Relaxed point defects in KLuTe2 (R-3m)

Each is one defect in a periodic cell, named by the atoms that it adds and removes. Nearby atoms may have rearranged, and its site needn't be the most stable one. Unless it was free, the lattice is the bulk crystal's, which may come from another functional.

One Te vacancy (K12Lu12Te23, charge +2), relaxed in r2SCAN:
47
Lattice="-8.8314 2.5494 -8.1609 -2.2078 -8.9229 -8.1609 -11.0392 1.2747 8.1609" pbc="T T T"
K -11.036 -6.369 -16.311
Lu -11.032 -3.522 -12.422
Te -6.679 -6.41 -10.558
Te -13.19 -2.571 -10.566
Te -8.894 -2.575 -10.558
K -17.678 -5.076 -8.17
K -4.429 -5.122 -8.16
K -6.653 -1.27 -8.159
K -8.759 -5.055 -8.079
K -13.326 -5.046 -8.087
K -11.012 -1.243 -8.143
Te -13.389 -0.077 -5.85
Te -8.822 -7.653 -5.768
Te -11.041 -3.808 -5.769
Te -15.497 -3.832 -5.74
Te -6.596 -3.805 -5.74
Te -4.338 -7.689 -5.639
Te -19.939 -3.861 -5.648
Te -8.83 0.091 -5.638
Lu -11.318 1.117 -4.268
Lu -6.355 1.132 -4.265
Lu -15.397 -6.37 -4.058
Lu -11.03 -6.364 -4.097
Lu -6.624 -6.365 -4.085
Lu -13.288 -2.598 -4.065
Lu -8.827 -2.551 -4.083
Lu -15.522 1.27 -4.066
Lu -17.675 -2.554 -4.043
Lu -4.411 -2.542 -4.034
Te -13.233 -5.1 -2.38
Te -8.832 -5.098 -2.415
Te -15.467 -1.279 -2.385
Te -2.194 -1.264 -2.389
Te -11.029 -1.229 -2.427
Te -6.617 -1.209 -2.404
Te -13.209 2.542 -2.43
Te -17.657 2.565 -2.38
K -6.683 -3.859 -0.057
K -13.204 0.028 -0.104
K -11.028 -3.845 -0.01
K -4.377 0.011 0.017
K -8.827 -0.094 0.076
Te -13.235 -2.408 2.315
Te -15.326 1.216 2.312
Te -8.863 -2.58 2.42
Te -11.026 1.285 2.383
Lu -11.009 -1.223 4.103

One interstitial Te atom (K12Lu12Te25, charge -2), loosely relaxed in r2SCAN:
49
Lattice="-8.8314 2.5494 -8.1609 -2.2078 -8.9229 -8.1609 -11.0392 1.2747 8.1609" pbc="T T T"
Lu -11.021 -3.842 -12.137
Te -13.254 -2.48 -10.602
Te -6.641 -6.308 -10.497
Te -8.786 -2.6 -10.492
Te -11.073 -6.396 -10.448
K -4.359 -5.57 -8.195
K -8.839 -5.104 -8.15
K -13.258 -5.038 -8.164
K -11.051 -1.277 -8.184
K -6.996 -0.993 -8.196
K -8.847 2.537 -8.152
K -17.682 -5.11 -8.142
Te -8.827 -7.656 -5.768
Te -15.454 -3.843 -5.807
Te -11.045 -3.813 -5.771
Te -13.201 0.027 -5.806
Te -4.422 -7.705 -5.657
Te -19.92 -3.848 -5.727
Te -8.882 0.02 -5.659
Te -6.936 -4.002 -5.618
Lu -4.415 -2.554 -4.522
Lu -10.995 -6.343 -4.078
Lu -17.653 -2.542 -4.119
Lu -13.269 -2.543 -4.144
Lu -15.459 1.254 -4.145
Lu -6.649 -6.372 -3.994
Lu -15.445 -6.344 -4.016
Lu -8.844 -2.572 -3.993
Lu -11.061 1.261 -4.016
Lu -6.63 1.304 -3.982
Te -15.446 -1.268 -2.681
Te -13.185 -5.075 -2.414
Te -11.069 -1.305 -2.389
Te -6.566 -1.313 -2.445
Te -2.23 -1.286 -2.433
Te -13.288 2.539 -2.391
Te -17.607 2.595 -2.415
Te -8.876 -5.123 -2.282
K -11.062 -3.831 0.018
K -6.609 -3.814 -0.008
K -8.782 -0.043 -0.003
K -4.425 -0.007 -0.023
K -12.874 0.218 -0.014
Te -15.484 -1.299 0.695
Te -8.846 -2.537 2.355
Te -10.982 1.305 2.473
Te -12.954 -2.72 2.565
Te -15.457 1.606 2.558
Lu -11.005 -1.283 4.153

One interstitial Te atom (K12Lu12Te25, charge -1, atomic moments summing to 0.6 μB), loosely relaxed in r2SCAN:
49
Lattice="-8.8314 2.5494 -8.1609 -2.2078 -8.9229 -8.1609 -11.0392 1.2747 8.1609" pbc="T T T"
Lu -10.996 -3.808 -12.194
Te -6.571 -6.34 -10.552
Te -13.214 -2.5 -10.591
Te -8.783 -2.526 -10.554
Te -10.987 -6.341 -10.484
K -13.209 -5.059 -8.158
K -8.651 -4.995 -8.166
K -11.042 -1.25 -8.193
K -17.649 -5.064 -8.134
Te -5.199 -2.991 -7.362
Te -8.755 -7.674 -5.785
Te -15.426 -3.799 -5.792
Te -11.02 -3.743 -5.784
Te -13.172 0.042 -5.768
Te -19.876 -3.827 -5.748
Te -4.419 -7.698 -5.644
Te -8.872 0.019 -5.639
Te -7.056 -4.075 -5.352
Lu -4.493 -2.594 -4.434
Lu -10.946 -6.318 -4.2
Lu -15.4 -6.352 -4.084
Lu -17.617 -2.523 -4.098
Lu -13.242 -2.518 -4.12
Lu -15.423 1.265 -4.122
Lu -11.027 1.279 -3.973
Lu -6.586 1.308 -4.026
Lu -6.619 -6.513 -3.882
Lu -8.947 -2.479 -3.877
Te -13.098 -5.106 -2.513
Te -15.414 -1.251 -2.55
Te -2.211 -1.277 -2.472
Te -17.593 2.681 -2.517
Te -6.564 -1.269 -2.428
Te -8.877 -5.127 -2.281
Te -11.125 -1.237 -2.277
Te -13.256 2.453 -2.278
K -15.148 -4.446 -0.138
K -18.066 0.578 -0.146
K -13.24 -7.644 -0.014
K -10.999 -3.832 0.027
K -6.574 -3.794 -0.012
K -8.779 0.013 0.003
K -4.393 -0.014 -0.033
K -13.338 -0.053 0.101
Te -13.038 -2.624 2.447
Te -8.792 -2.537 2.37
Te -11.005 1.295 2.357
Te -15.412 1.494 2.456
Lu -10.994 -1.241 4.072

One interstitial K atom (K13Lu12Te24, charge +1), relaxed in r2SCAN:
49
Lattice="-8.8314 2.5494 -8.1609 -2.2078 -8.9229 -8.1609 -11.0392 1.2747 8.1609" pbc="T T T"
Lu -11.058 -3.869 -12.229
Te -6.654 -6.383 -10.605
Te -13.249 -2.563 -10.552
Te -8.851 -2.57 -10.6
Te -11.06 -6.386 -10.533
K -4.424 -5.573 -8.258
K -7.035 -1.043 -8.256
K -17.672 -5.085 -8.169
K -13.225 -5.058 -8.155
K -8.826 -5.095 -8.194
K -15.462 -1.279 -8.158
K -11.085 -1.278 -8.169
Te -8.808 -7.617 -5.794
Te -19.911 -3.846 -5.784
Te -15.46 -3.844 -5.796
Te -11.001 -3.817 -5.793
Te -13.243 0.001 -5.781
Te -4.431 -7.704 -5.727
Te -6.648 -3.837 -5.734
Te -8.888 0.012 -5.727
Lu -17.698 -2.571 -4.15
Lu -15.46 1.303 -4.153
Lu -6.626 -6.384 -4.073
Lu -15.426 -6.349 -4.083
Lu -10.984 -6.341 -4.095
Lu -13.225 -2.568 -4.149
Lu -8.841 -2.547 -4.073
Lu -6.675 1.282 -4.072
Lu -4.405 -2.541 -3.955
Lu -11.072 1.255 -4.048
Te -15.46 -1.277 -2.578
Te -13.203 -5.09 -2.432
Te -8.812 -5.086 -2.397
Te -11.04 -1.314 -2.411
Te -6.636 -1.269 -2.393
Te -2.174 -1.255 -2.386
Te -17.63 2.584 -2.431
Te -13.281 2.567 -2.413
K -12.825 0.244 -0.069
K -13.235 -7.641 -0.005
K -11.032 -3.838 -0.007
K -8.784 -0.004 0.005
K -4.442 -0.038 -0.008
K -15.439 -1.269 0.558
Te -13.213 -2.574 2.443
Te -8.851 -2.543 2.364
Te -15.461 1.317 2.44
Te -10.987 1.305 2.436
Lu -11.002 -1.262 4.079

One interstitial Lu atom (K12Lu13Te24, charge +3), loosely relaxed in r2SCAN:
49
Lattice="-8.8314 2.5494 -8.1609 -2.2078 -8.9229 -8.1609 -11.0392 1.2747 8.1609" pbc="T T T"
Lu -11.099 -3.944 -12.268
Te -6.687 -6.481 -10.675
Te -8.958 -2.55 -10.673
Te -13.254 -2.576 -10.605
Te -11.09 -6.401 -10.549
K -4.461 -5.713 -8.373
K -7.178 -1.005 -8.372
K -22.046 -5.079 -8.156
K -8.857 -5.114 -8.249
K -17.635 -5.018 -8.193
K -11.153 -1.26 -8.155
K -13.24 -5.02 -8.132
K -15.471 -1.283 -8.146
Te -6.558 -3.788 -5.895
Te -4.445 -7.737 -5.77
Te -8.789 -7.647 -5.801
Te -19.89 -3.835 -5.79
Te -11.017 -3.789 -5.801
Te -8.923 0.019 -5.771
Te -15.465 -3.782 -5.689
Te -13.32 -0.042 -5.669
Lu -6.612 -6.427 -4.113
Lu -15.341 -6.322 -4.082
Lu -10.941 -6.316 -4.135
Lu -17.752 -2.599 -4.065
Lu -13.194 -2.584 -4.055
Lu -8.872 -2.513 -4.117
Lu -11.092 1.243 -4.065
Lu -15.459 1.337 -4.058
Lu -6.758 1.282 -4.106
Lu -4.386 -2.531 -3.827
Te -8.75 -5.05 -2.485
Te -13.146 -5.119 -2.423
Te -10.989 -1.318 -2.41
Te -6.652 -1.266 -2.444
Te -2.15 -1.241 -2.411
Te -17.628 2.646 -2.424
Te -13.261 2.612 -2.411
Te -15.46 -1.281 -2.089
K -12.71 0.31 -0.154
K -10.955 -3.84 -0.032
K -4.459 -0.105 0.006
K -8.758 -0.034 0.027
Lu -15.438 -1.266 0.885
Te -13.288 -2.518 2.3
Te -15.448 1.221 2.298
Te -10.962 1.318 2.415
Te -8.802 -2.577 2.474
Lu -10.939 -1.202 4.08

One interstitial Lu atom (K12Lu13Te24, charge +2, atomic moments summing to 0.6 μB), loosely relaxed in r2SCAN:
49
Lattice="-8.8314 2.5494 -8.1609 -2.2078 -8.9229 -8.1609 -11.0392 1.2747 8.1609" pbc="T T T"
Lu -11.11 -3.91 -12.264
Te -6.684 -6.469 -10.664
Te -8.944 -2.557 -10.656
Te -11.083 -6.398 -10.561
Te -13.258 -2.575 -10.597
K -4.458 -5.683 -8.362
K -7.151 -1.015 -8.361
K -8.866 -5.121 -8.241
K -17.639 -5.011 -8.193
K -15.461 -1.277 -8.154
K -11.161 -1.253 -8.172
K -13.241 -5.017 -8.137
Te -6.628 -3.822 -5.898
Te -8.789 -7.663 -5.791
Te -4.446 -7.735 -5.774
Te -19.896 -3.836 -5.774
Te -11.029 -3.782 -5.791
Te -8.924 0.017 -5.775
Te -15.459 -3.782 -5.685
Te -13.315 -0.037 -5.667
Lu -15.365 -6.355 -4.088
Lu -6.604 -6.391 -4.122
Lu -10.945 -6.32 -4.135
Lu -17.738 -2.591 -4.057
Lu -8.837 -2.523 -4.12
Lu -11.09 1.245 -4.061
Lu -6.735 1.257 -4.108
Lu -13.204 -2.577 -4.043
Lu -4.395 -2.54 -3.956
Lu -15.459 1.323 -4.04
Te -8.761 -5.06 -2.476
Te -13.156 -5.123 -2.428
Te -10.981 -1.319 -2.412
Te -6.651 -1.27 -2.437
Te -2.154 -1.244 -2.401
Te -17.639 2.64 -2.429
Te -13.256 2.623 -2.414
Te -15.459 -1.281 -2.07
K -12.733 0.296 -0.157
K -13.22 -7.631 0.001
K -10.951 -3.846 -0.032
K -4.456 -0.116 -0.012
K -8.756 -0.036 0.022
Lu -15.435 -1.262 0.972
Te -13.211 -2.542 2.288
Te -15.431 1.303 2.284
Te -10.963 1.315 2.406
Te -8.798 -2.574 2.479
Lu -10.981 -1.212 4.074

Te in place of one K atom (K11Lu12Te25, charge +1), relaxed in r2SCAN:
48
Lattice="-8.8314 2.5494 -8.1609 -2.2078 -8.9229 -8.1609 -11.0392 1.2747 8.1609" pbc="T T T"
Lu -10.975 -3.824 -12.192
Te -6.598 -6.397 -10.572
Te -11.017 -6.374 -10.502
Te -13.208 -2.52 -10.55
Te -8.772 -2.55 -10.535
Te -3.181 -8.331 -8.818
K -8.849 -5.11 -8.157
K -15.413 -1.312 -8.183
K -17.746 -5.1 -8.137
K -13.243 -5.108 -8.143
K -4.426 -5.08 -8.114
K -10.963 -1.308 -8.093
K -6.674 -1.167 -8.132
Te -8.717 -7.7 -5.812
Te -6.694 -3.84 -5.772
Te -13.206 0.029 -5.78
Te -4.353 -7.67 -5.669
Te -11.102 -3.867 -5.65
Te -19.895 -3.835 -5.744
Te -15.441 -3.841 -5.749
Te -8.852 -0.008 -5.706
Lu -10.869 -6.509 -4.158
Lu -15.486 -6.374 -4.141
Lu -17.68 -2.591 -4.082
Lu -4.589 -2.6 -4.138
Lu -13.304 -2.402 -4.122
Lu -15.402 1.258 -4.065
Lu -6.659 1.285 -4.08
Lu -6.591 -6.392 -4.037
Lu -8.876 -2.54 -4.027
Lu -10.996 1.261 -4.014
Te -13.082 -5.195 -2.459
Te -8.801 -5.126 -2.396
Te -2.034 -1.354 -2.431
Te -15.459 -1.282 -2.374
Te -6.622 -1.279 -2.374
Te -17.593 2.523 -2.435
Te -13.227 2.548 -2.372
Te -11.091 -1.316 -2.345
K -13.255 0.011 0.035
K -8.83 -0.022 0.004
K -4.372 -0.005 -0.034
K -11.032 -3.868 0.076
Te -8.736 -2.608 2.355
Te -15.465 1.254 2.429
Te -11.004 1.251 2.411
Te -13.246 -2.484 2.512
Lu -10.835 -1.34 4.014

Te in place of one K atom (K11Lu12Te25, charge +3), loosely relaxed in r2SCAN:
48
Lattice="-8.8314 2.5494 -8.1609 -2.2078 -8.9229 -8.1609 -11.0392 1.2747 8.1609" pbc="T T T"
Lu -11.028 -3.824 -12.301
Te -11.031 -6.37 -10.635
Te -6.681 -6.327 -10.624
Te -13.268 -2.607 -10.649
Te -8.818 -2.616 -10.622
K -13.23 -5.132 -8.162
K -8.898 -5.135 -8.182
K -4.446 -5.05 -8.164
K -11.076 -1.389 -8.198
K -6.598 -1.321 -8.16
K -17.547 -5.127 -8.127
Te -4.26 -7.756 -6.021
Te -20.018 -3.916 -6.023
Te -8.847 0.163 -6.002
Te -6.689 -3.865 -5.81
Te -13.237 0.019 -5.794
Te -8.88 -7.676 -5.694
Te -11.096 -3.855 -5.687
Te -15.397 -3.837 -5.675
Lu -6.735 -6.338 -4.06
Lu -8.855 -2.65 -4.07
Lu -4.547 -2.63 -4.145
Lu -13.227 -2.426 -4.11
Lu -15.358 1.248 -4.097
Lu -10.998 1.291 -4.128
Lu -6.62 1.275 -4.14
Lu -15.465 -6.383 -4.02
Lu -11.077 -6.4 -4.037
Lu -17.535 -2.475 -4.021
Te -6.679 -1.27 -2.482
Te -10.991 -1.25 -2.469
Te -13.194 2.58 -2.477
Te -8.85 -5.104 -2.373
Te -15.392 -1.236 -2.355
Te -17.803 2.645 -2.157
Te -13.233 -5.29 -2.14
Te -2.059 -1.189 -2.139
Te -13.251 -7.643 -0.006
K -6.623 -3.827 -0.002
K -11.003 -3.714 0.039
K -13.184 0.036 0.017
K -8.849 0.028 -0.002
K -4.532 0.029 -0.041
Te -13.259 -2.484 2.459
Te -8.81 -2.499 2.48
Te -15.401 1.223 2.461
Te -11.05 1.269 2.471
Lu -11.045 -1.278 4.135

Te in place of one K atom (K11Lu12Te25, charge -1), loosely relaxed in r2SCAN:
48
Lattice="-8.8314 2.5494 -8.1609 -2.2078 -8.9229 -8.1609 -11.0392 1.2747 8.1609" pbc="T T T"
Lu -11.126 -3.853 -12.168
Te -6.63 -6.423 -10.575
Te -8.845 -2.57 -10.556
Te -11.081 -6.414 -10.462
Te -13.274 -2.539 -10.502
K -13.309 -5.114 -8.156
K -8.795 -5.115 -8.17
K -17.963 -5.042 -8.171
K -10.984 -1.18 -8.166
K -6.721 -1.186 -8.181
K -15.476 -1.344 -8.142
Te -8.785 -7.694 -5.814
Te -15.523 -3.871 -5.788
Te -6.606 -3.851 -5.787
Te -11.044 -3.83 -5.819
Te -13.253 -0.021 -5.777
Te -8.868 0.019 -5.711
Te -4.489 -7.679 -5.63
Te -19.937 -3.928 -5.507
Lu -15.526 -6.47 -4.175
Lu -11.025 -6.449 -4.184
Lu -13.268 -2.565 -4.139
Lu -8.837 -2.561 -4.125
Lu -4.402 -2.579 -4.085
Lu -15.457 1.241 -4.083
Lu -6.653 -6.382 -4.044
Lu -17.636 -2.558 -4.028
Lu -6.694 1.141 -3.972
Lu -11.077 1.282 -4.037
Te -13.283 -5.2 -2.639
Te -8.882 -5.102 -2.45
Te -2.191 -1.286 -2.452
Te -17.667 2.494 -2.536
Te -15.447 -1.328 -2.377
Te -11.085 -1.287 -2.437
Te -6.623 -1.37 -2.341
Te -13.328 2.533 -2.343
K -15.262 -4.074 -0.003
K -10.907 -3.561 -0.028
K -13.322 -0.034 0.005
K -8.816 -0.046 0.005
K -4.264 -0.029 -0.002
Te -12.426 -6.345 0.051
Te -11.076 1.206 2.303
Te -13.261 -2.609 2.421
Te -8.814 -2.616 2.405
Te -15.551 1.233 2.378
Lu -11.051 -1.303 4.054

Te in place of one K atom (K11Lu12Te25, charge -3), loosely relaxed in r2SCAN:
48
Lattice="-8.8314 2.5494 -8.1609 -2.2078 -8.9229 -8.1609 -11.0392 1.2747 8.1609" pbc="T T T"
Te -13.243 -5.126 -13.544
Lu -11.043 -3.82 -12.036
Te -6.501 -6.41 -10.529
Te -8.797 -2.433 -10.528
Te -13.213 -2.429 -10.444
Te -11.03 -6.373 -10.314
Te -2.253 -8.904 -8.16
K -4.137 -5.593 -8.16
K -18.246 -5.084 -8.17
K -13.305 -4.995 -8.164
K -8.704 -5.031 -8.177
K -10.764 -0.764 -8.159
K -6.896 -0.812 -8.163
Te -8.677 -7.653 -5.873
Te -15.573 -3.794 -5.879
Te -10.962 -3.689 -5.881
Te -6.607 -3.819 -5.769
Te -13.19 0.037 -5.759
Te -19.921 -3.852 -5.43
Te -8.851 0.017 -5.402
Lu -15.458 -6.373 -4.29
Lu -11 -6.346 -4.328
Lu -13.275 -2.539 -4.165
Lu -15.468 1.249 -4.156
Lu -4.399 -2.544 -4.138
Lu -6.617 -6.346 -3.997
Lu -17.678 -2.561 -4.03
Lu -8.8 -2.559 -4.002
Lu -6.621 1.269 -3.882
Lu -11.077 1.249 -3.834
Te -13.228 -5.115 -2.774
Te -2.158 -1.249 -2.747
Te -8.892 -5.131 -2.398
Te -15.473 -1.286 -2.396
Te -11.111 -1.409 -2.285
Te -6.502 -1.308 -2.289
Te -13.401 2.549 -2.282
K -11.324 -4.333 -0.011
K -6.623 -3.824 -0.002
K -13.371 -0.079 0.014
K -8.765 -0.108 -0.002
K -3.822 -0.014 0.008
Te -11.041 1.268 2.149
Te -8.862 -2.667 2.283
Te -13.283 -2.679 2.362
Te -15.578 1.306 2.359
Lu -11.04 -1.284 3.874
Te -8.848 0.031 5.402

Te in place of one K atom (K11Lu12Te25, charge +2, atomic moments summing to 0.6 μB), relaxed in r2SCAN:
48
Lattice="-8.8314 2.5494 -8.1609 -2.2078 -8.9229 -8.1609 -11.0392 1.2747 8.1609" pbc="T T T"
Lu -11.001 -3.861 -12.288
Te -11.029 -6.389 -10.593
Te -6.671 -6.318 -10.63
Te -13.248 -2.626 -10.648
Te -8.825 -2.584 -10.614
K -17.582 -5.156 -8.154
K -13.23 -5.111 -8.164
K -8.873 -5.102 -8.186
K -15.452 -1.282 -8.157
K -11.049 -1.273 -8.183
K -6.637 -1.246 -8.154
Te -2.244 -8.874 -8.126
Te -4.197 -7.856 -6.013
Te -20.009 -3.997 -5.968
Te -6.654 -3.871 -5.799
Te -15.462 -3.794 -5.759
Te -11.057 -3.803 -5.763
Te -8.827 -0.065 -5.765
Te -13.256 0.021 -5.769
Te -8.866 -7.653 -5.722
Lu -15.445 -6.309 -4.076
Lu -11.085 -6.328 -4.098
Lu -8.852 -2.595 -4.062
Lu -4.52 -2.64 -4.134
Lu -13.241 -2.496 -4.105
Lu -10.995 1.189 -4.073
Lu -6.628 1.2 -4.076
Lu -15.406 1.27 -4.085
Lu -6.766 -6.319 -4.032
Lu -17.572 -2.469 -4.044
Te -13.19 2.576 -2.483
Te -13.241 -5.05 -2.397
Te -8.863 -5.105 -2.366
Te -11.031 -1.305 -2.389
Te -6.615 -1.322 -2.398
Te -15.437 -1.232 -2.371
Te -2.022 -1.091 -2.158
Te -17.782 2.691 -2.246
K -15.442 -3.832 -0.019
K -11.055 -3.83 0.037
K -13.218 0.01 0.013
K -8.848 0.007 0
K -4.503 0.039 -0.02
Te -8.836 -2.5 2.448
Te -11.057 1.282 2.421
Te -13.248 -2.51 2.465
Te -15.402 1.213 2.476
Lu -11.033 -1.239 4.127

Te in place of one K atom (K11Lu12Te25, charge -2, atomic moments summing to 0.6 μB), loosely relaxed in r2SCAN:
48
Lattice="-8.8314 2.5494 -8.1609 -2.2078 -8.9229 -8.1609 -11.0392 1.2747 8.1609" pbc="T T T"
Te -13.255 -5.123 -13.597
Lu -11.038 -3.819 -12.085
Te -6.527 -6.406 -10.534
Te -8.803 -2.459 -10.531
Te -13.222 -2.45 -10.477
Te -11.026 -6.374 -10.373
Te -2.407 -8.872 -8.159
K -4.182 -5.516 -8.164
K -18.095 -5.083 -8.167
K -8.736 -5.052 -8.178
K -13.289 -5.018 -8.164
K -10.823 -0.859 -8.158
K -6.846 -0.901 -8.16
Te -8.702 -7.661 -5.853
Te -10.979 -3.712 -5.86
Te -15.542 -3.798 -5.847
Te -6.623 -3.828 -5.782
Te -13.197 0.034 -5.759
Te -19.874 -3.833 -5.493
Te -8.851 -0.006 -5.454
Lu -10.996 -6.354 -4.292
Lu -15.456 -6.371 -4.243
Lu -4.427 -2.557 -4.153
Lu -13.266 -2.529 -4.158
Lu -15.455 1.247 -4.144
Lu -6.623 -6.347 -4.005
Lu -8.805 -2.569 -4.01
Lu -17.651 -2.549 -4.019
Lu -11.077 1.248 -3.869
Lu -6.616 1.268 -3.931
Te -13.214 -5.093 -2.725
Te -2.195 -1.275 -2.698
Te -17.654 2.572 -2.689
Te -8.881 -5.128 -2.397
Te -15.455 -1.281 -2.383
Te -11.091 -1.388 -2.306
Te -6.529 -1.303 -2.322
Te -13.372 2.553 -2.299
K -11.266 -4.227 -0.009
K -6.62 -3.821 -0.001
K -13.338 -0.061 0.014
K -8.777 -0.084 -0.002
K -3.939 -0.014 0.005
Te -11.039 1.267 2.205
Te -8.847 -2.645 2.319
Te -13.273 -2.65 2.367
Te -15.547 1.3 2.36
Lu -11.035 -1.285 3.92

Te in place of one Lu atom (K12Lu11Te25, charge -3), loosely relaxed in r2SCAN:
48
Lattice="-8.8314 2.5494 -8.1609 -2.2078 -8.9229 -8.1609 -11.0392 1.2747 8.1609" pbc="T T T"
Lu -11.003 -3.787 -12.244
Te -6.601 -6.358 -10.6
Te -11.006 -6.337 -10.553
Te -13.177 -2.495 -10.572
Te -8.805 -2.525 -10.584
K -13.177 -4.942 -8.186
K -8.842 -5.09 -8.112
K -17.517 -5.042 -8.118
K -4.561 -5.04 -8.087
K -10.986 -1.214 -8.138
K -6.658 -1.442 -8.026
Te -8.515 -7.684 -5.899
Te -19.849 -3.811 -5.783
Te -15.405 -3.78 -5.756
Te -11.011 -3.715 -5.79
Te -4.333 -7.623 -5.749
Te -6.616 -3.822 -5.687
Te -13.219 0.03 -5.725
Te -8.805 0.031 -5.735
Lu -15.227 -6.34 -4.051
Lu -13.17 -2.579 -4.066
Lu -17.663 -2.542 -4.117
Lu -4.396 -2.497 -4.073
Lu -11.013 1.305 -4.088
Lu -6.598 1.284 -4.069
Lu -15.481 1.412 -4.127
Lu -6.654 -6.379 -4.033
Lu -8.878 -2.628 -4.031
Te -15.514 -1.255 -2.532
Te -2.169 -1.264 -2.411
Te -10.996 -1.213 -2.363
Te -6.61 -1.223 -2.375
Te -13.185 2.553 -2.382
Te -8.703 -5.057 -2.325
Te -13.436 -4.834 -2.173
Te -17.422 2.264 -2.003
K -13.522 -0.195 -0.223
K -13.155 -7.58 -0.08
K -10.996 -3.815 -0.056
K -4.269 -0.006 -0.051
K -6.551 -3.755 0.01
K -8.81 0.126 0.12
Te -11.6 1.277 1.829
Te -13.254 -2.545 2.397
Te -8.824 -2.527 2.356
Te -15.476 1.303 2.432
Lu -10.983 -1.16 4.018
Te -9.687 1.351 3.958

Te in place of one Lu atom (K12Lu11Te25, charge -2, atomic moments summing to 0.6 μB), relaxed in r2SCAN:
48
Lattice="-8.8314 2.5494 -8.1609 -2.2078 -8.9229 -8.1609 -11.0392 1.2747 8.1609" pbc="T T T"
Lu -11.032 -3.838 -12.232
Te -11.037 -6.376 -10.554
Te -6.693 -6.328 -10.53
Te -8.827 -2.627 -10.53
Te -13.159 -2.525 -10.515
K -17.684 -5.08 -8.227
K -10.997 -1.14 -8.185
K -13.201 -5.1 -8.116
K -8.913 -5.146 -8.057
K -4.454 -5.108 -8.134
K -6.649 -1.306 -8.133
K -15.399 -1.246 -8.129
Te -8.436 -7.747 -5.803
Te -19.855 -3.815 -5.772
Te -15.449 -3.834 -5.76
Te -10.936 -3.447 -5.803
Te -4.371 -7.645 -5.728
Te -6.587 -3.808 -5.72
Te -13.259 -0.01 -5.697
Te -8.809 0.031 -5.729
Te -11.335 -6.585 -5.621
Lu -17.67 -2.55 -4.11
Lu -4.386 -2.533 -4.065
Lu -11.033 1.274 -4.067
Lu -6.633 1.283 -4.076
Lu -15.473 -6.296 -3.964
Lu -6.6 -6.322 -3.968
Lu -13.219 -2.599 -4.02
Lu -8.781 -2.564 -3.977
Lu -15.48 1.318 -4.018
Te -13.336 -5.057 -2.358
Te -15.498 -1.3 -2.435
Te -2.195 -1.271 -2.372
Te -6.559 -1.218 -2.359
Te -17.669 2.447 -2.358
Te -8.709 -5.032 -2.338
Te -11.023 -1.243 -2.339
Te -13.206 2.544 -2.339
K -11.031 -3.858 -0.067
K -13.441 -0.114 -0.145
K -13.18 -7.611 -0.049
K -8.803 0.023 0.031
K -4.273 -0.034 -0.029
Te -11.575 0.975 2.315
Te -13.24 -2.584 2.426
Te -8.836 -2.536 2.397
Te -15.48 1.295 2.428
Lu -10.981 -1.328 4.191

K in place of one Te atom (K13Lu12Te23, charge +1), loosely relaxed in r2SCAN:
48
Lattice="-8.8314 2.5494 -8.1609 -2.2078 -8.9229 -8.1609 -11.0392 1.2747 8.1609" pbc="T T T"
Lu -11.037 -3.694 -12.527
Te -13.161 -2.628 -10.603
Te -8.939 -2.626 -10.563
Te -6.729 -6.394 -10.547
K -11.104 -5.844 -9.613
K -17.674 -5.102 -8.193
K -11.056 -1.262 -8.175
K -8.505 -4.965 -7.956
K -13.618 -4.934 -7.948
Te -8.826 -0.065 -5.858
Te -8.833 -7.654 -5.798
Te -4.42 -7.656 -5.834
Te -19.851 -3.824 -5.814
Te -11.046 -3.849 -5.828
Te -13.274 -0.031 -5.797
Te -15.55 -3.779 -5.668
Te -6.52 -3.786 -5.699
Lu -11.032 1.213 -4.24
Lu -6.646 1.237 -4.204
Lu -15.482 -6.367 -4.06
Lu -11.028 -6.371 -4.11
Lu -6.598 -6.389 -4.11
Lu -13.247 -2.552 -4.073
Lu -8.824 -2.556 -4.106
Lu -15.439 1.273 -4.079
Lu -17.727 -2.557 -4.025
Lu -4.386 -2.504 -4.038
Te -13.242 -5.101 -2.423
Te -8.804 -5.108 -2.437
Te -15.455 -1.27 -2.398
Te -6.631 -1.254 -2.421
Te -2.179 -1.267 -2.393
Te -11.006 -1.25 -2.443
Te -17.651 2.547 -2.426
Te -13.143 2.548 -2.441
K -13.219 0.05 -0.073
K -15.437 -3.831 -0.041
K -11.013 -3.832 -0.042
K -6.639 -3.839 -0.033
K -17.653 -0.003 -0.034
K -4.414 -0.02 -0.015
K -19.845 3.82 -0.019
K -8.829 -0.206 0.065
Te -13.223 -2.448 2.312
Te -8.829 -2.587 2.446
Te -15.435 1.286 2.379
Te -11.037 1.291 2.378
Lu -11.022 -1.262 4.079

K in place of one Te atom (K13Lu12Te23, charge +3), relaxed in r2SCAN:
48
Lattice="-8.8314 2.5494 -8.1609 -2.2078 -8.9229 -8.1609 -11.0392 1.2747 8.1609" pbc="T T T"
Lu -11.016 -3.35 -12.559
K -11.114 -6.27 -10.691
Te -13.139 -2.603 -10.578
Te -6.732 -6.432 -10.527
Te -8.95 -2.597 -10.542
K -17.681 -5.065 -8.166
K -4.421 -5.118 -8.154
K -22.059 -5.086 -8.144
K -6.659 -1.255 -8.149
K -11.015 -1.229 -8.124
K -13.454 -4.95 -7.95
K -8.646 -4.988 -7.949
Te -13.5 -0.142 -5.908
Te -8.812 -7.656 -5.759
Te -11.042 -3.793 -5.76
Te -15.556 -3.821 -5.675
Te -6.546 -3.767 -5.698
Te -4.3 -7.696 -5.616
Te -19.963 -3.872 -5.59
Te -8.823 0.134 -5.596
Lu -11.445 1.04 -4.4
Lu -6.233 1.071 -4.353
Lu -11.019 -6.354 -4.092
Lu -6.612 -6.353 -4.089
Lu -8.818 -2.545 -4.079
Lu -15.378 -6.363 -4.026
Lu -17.697 -2.56 -3.97
Lu -13.31 -2.61 -4.041
Lu -4.378 -2.516 -4.002
Lu -15.541 1.261 -4.045
Te -13.142 2.545 -2.456
Te -13.22 -5.092 -2.359
Te -8.824 -5.095 -2.42
Te -2.177 -1.252 -2.361
Te -11.012 -1.184 -2.45
Te -6.619 -1.169 -2.402
Te -17.646 2.578 -2.361
Te -15.47 -1.273 -2.349
K -13.161 0.078 -0.168
K -6.722 -3.882 -0.094
K -11.02 -3.841 -0.013
K -4.37 0.007 0.037
K -8.817 -0.224 0.189
Te -13.213 -2.267 2.249
Te -15.231 1.189 2.268
Te -11.007 1.308 2.392
Te -8.882 -2.622 2.478
Lu -10.992 -1.191 4.127
